Relaxed surfaces of BaRaCaIrO6 (F-43m)

Miller indices refer to the conventional cell with roughly a = 8.4 Å. A slab's termination, or an adsorbate's site, needn't be the most stable one. Unless it was free, the lattice is the bulk crystal's, which may come from another functional.

A (100) slab (4 Ba, 4 Ca, 4 Ir, 24 O and 4 Ra atoms), relaxed in r2SCAN with the first 20 atoms held:
40
Lattice="5.9532 0 0 0 5.9532 0 0 0 30.8023" pbc="T T F"
Ir 0 0 12.163
O 1.366 1.366 12.163
O 4.588 1.366 12.163
Ca 2.977 2.977 12.163
O 1.366 4.588 12.163
O 4.588 4.588 12.163
O 0 0 14.095
Ba 2.977 0 14.265
Ra 0 2.977 14.265
O 2.977 2.977 14.435
Ca 0 0 16.367
O 1.611 1.611 16.367
O 4.342 1.611 16.367
Ir 2.977 2.977 16.367
O 1.611 4.342 16.367
O 4.342 4.342 16.367
O 2.977 2.977 18.299
Ra 2.977 0 18.469
Ba 0 2.977 18.469
O 0 0 18.639
Ca 0 0 7.881
O 1.63 1.644 8.035
O 4.323 1.644 8.035
O 1.63 4.31 8.035
O 4.323 4.31 8.035
Ir 2.977 2.977 8.142
Ra 2.977 0 10.033
Ba 0 2.977 9.996
O 2.977 2.977 9.989
O 0 0 10.197
Ir 0 0 20.589
O 1.363 1.366 20.584
O 4.59 1.366 20.584
Ca 2.977 2.977 20.637
O 1.363 4.587 20.584
O 4.59 4.587 20.584
O 0 0 22.531
Ba 2.977 0 22.469
Ra 0 2.977 22.611
O 2.977 2.977 22.856

A (110) slab (4 Ba, 4 Ca, 4 Ir, 24 O and 4 Ra atoms), relaxed in r2SCAN:
40
Lattice="5.9532 0 0 0 8.407 0 0 0 27.5809" pbc="T T F"
O 1.558 4.169 8.137
O 4.395 4.169 8.137
Ir 2.977 4.195 9.316
Ca 2.977 0.008 9.42
O 2.977 2.225 9.413
Ra 0 6.084 9.374
O 2.977 6.176 9.394
Ba 0 2.391 9.479
O 1.331 0.006 10.805
O 4.622 0.006 10.805
O 1.587 4.219 10.79
O 4.366 4.219 10.79
Ir 0 0 12.221
Ba 2.977 6.239 12.247
O 0 6.478 12.232
O 0 1.933 12.251
Ra 2.977 2.153 12.292
Ca 0 4.21 12.407
O 1.371 8.4 13.566
O 4.583 8.4 13.566
O 1.606 4.197 14.015
O 4.347 4.197 14.015
Ca 2.977 0.007 15.174
Ba 0 2.035 15.334
O 2.977 2.274 15.349
O 2.977 6.137 15.33
Ra 0 6.357 15.289
Ir 2.977 4.204 15.36
O 1.39 0.015 16.791
O 4.563 0.015 16.791
O 1.646 4.209 16.776
O 4.307 4.209 16.776
Ba 2.977 6.594 18.102
Ra 2.977 1.88 18.207
O 0 1.973 18.187
Ca 0 4.211 18.161
O 0 6.428 18.168
Ir 0 8.399 18.265
O 1.419 8.373 19.444
O 4.534 8.373 19.444

A (111) slab (6 Ba, 6 Ca, 6 Ir, 36 O and 6 Ra atoms), relaxed in r2SCAN with the first 22 atoms held:
60
Lattice="5.9532 0 0 0 10.3013 0 0 0 30.4953" pbc="T T F"
Ca 0 3.43 12.818
Ca 2.977 8.581 12.818
Ba 2.977 5.146 14.033
Ba 0 10.296 14.033
O 2.977 0.134 14.131
O 1.611 2.499 14.133
O 4.342 2.499 14.133
O 0 5.285 14.131
O 1.366 7.65 14.133
O 4.588 7.65 14.133
Ir 2.977 1.71 15.248
Ir 0 6.861 15.248
O 1.611 0.921 16.362
O 4.342 0.921 16.362
O 2.977 3.287 16.364
O 1.366 6.072 16.362
O 4.588 6.072 16.362
O 0 8.437 16.364
Ra 0 3.426 16.462
Ra 2.977 8.576 16.462
Ca 2.977 5.141 17.677
Ca 0 10.291 17.677
Ca 0 6.866 8.172
O 1.597 5.94 9.161
O 4.356 5.94 9.161
O 0 8.696 9.203
O 1.368 0.787 9.326
O 4.586 0.787 9.326
O 2.977 3.582 9.274
Ba 0 3.245 9.369
Ba 2.977 8.802 9.444
Ir 0 0.007 10.343
Ir 2.977 5.138 10.287
O 1.592 4.379 11.441
O 4.361 4.379 11.441
O 2.977 6.759 11.406
O 0 1.578 11.517
Ra 2.977 1.737 11.535
O 1.374 9.477 11.488
O 4.579 9.477 11.488
Ra 0 6.861 11.643
Ba 2.977 1.702 18.826
O 1.389 4.181 19.046
O 4.564 4.181 19.046
Ba 0 6.839 18.985
O 2.977 6.992 18.975
O 1.606 9.411 19.006
O 4.348 9.411 19.006
O 0 1.811 19.081
Ir 2.977 8.565 20.135
Ir 0 3.433 20.187
O 1.601 7.78 21.143
O 4.352 7.78 21.143
Ra 0 10.104 21.139
O 0 5.003 21.189
Ra 2.977 5.307 21.213
O 1.38 2.629 21.32
O 4.573 2.629 21.32
O 2.977 10.179 21.282
Ca 2.977 1.707 22.304

A (210) slab (6 Ba, 6 Ca, 6 Ir, 36 O and 6 Ra atoms), relaxed in r2SCAN with the first 29 atoms held:
60
Lattice="8.4191 0 0 4.2095 9.402 0 0 0 27.9218" pbc="T T F"
Ba 2.105 0.926 11.648
Ra 6.314 0.926 11.648
O 8.419 5.475 11.572
O 4.21 5.779 11.724
O 8.419 2.883 12.434
Ir 4.21 7.506 12.589
O 6.141 7.506 12.589
Ca 8.419 7.506 12.589
O 10.697 7.506 12.589
O 4.21 2.728 12.744
Ra 2.105 4.685 13.53
Ba 6.314 4.685 13.53
O 4.21 9.234 13.454
O 4.21 0.136 13.606
O 4.21 6.642 14.316
O 2.278 1.863 14.471
Ir 4.21 1.863 14.471
O 6.141 1.863 14.471
Ca 8.419 1.863 14.471
O 8.419 6.486 14.626
O 4.21 3.59 15.336
Ra 6.314 8.443 15.412
Ba 10.524 8.443 15.412
O 8.419 3.894 15.488
O 4.21 0.998 16.198
Ca 4.21 5.622 16.353
O 6.488 5.622 16.353
Ir 8.419 5.622 16.353
O 10.35 5.622 16.353
O 8.435 7.598 8.077
Ca 8.419 0.171 8.883
O 6.494 9.249 8.851
O 10.335 9.252 8.873
Ir 8.413 9.221 8.965
O 8.442 4.672 9.081
O 4.183 1.557 9.763
Ra 6.453 6.461 9.81
Ba 10.305 6.473 9.889
O 8.455 1.97 9.959
O 8.395 8.398 10.629
Ca 4.208 3.601 10.72
Ir 8.43 3.724 10.676
O 1.965 3.804 10.759
O 6.471 3.787 10.766
O 4.213 8.325 10.784
O 8.42 0.903 16.5
Ba 1.902 2.781 17.255
O 8.425 7.359 17.274
O 4.188 7.672 17.252
Ra 6.404 2.84 17.351
O 8.427 4.789 18.077
Ca 8.422 9.354 18.098
O 6.2 9.363 18.188
O 10.647 9.358 18.203
Ir 4.212 9.398 18.274
O 4.285 4.858 18.493
Ba 6.098 6.575 18.899
O 8.447 1.687 19.018
Ra 10.724 6.516 19
O 4.239 8.311 19.806
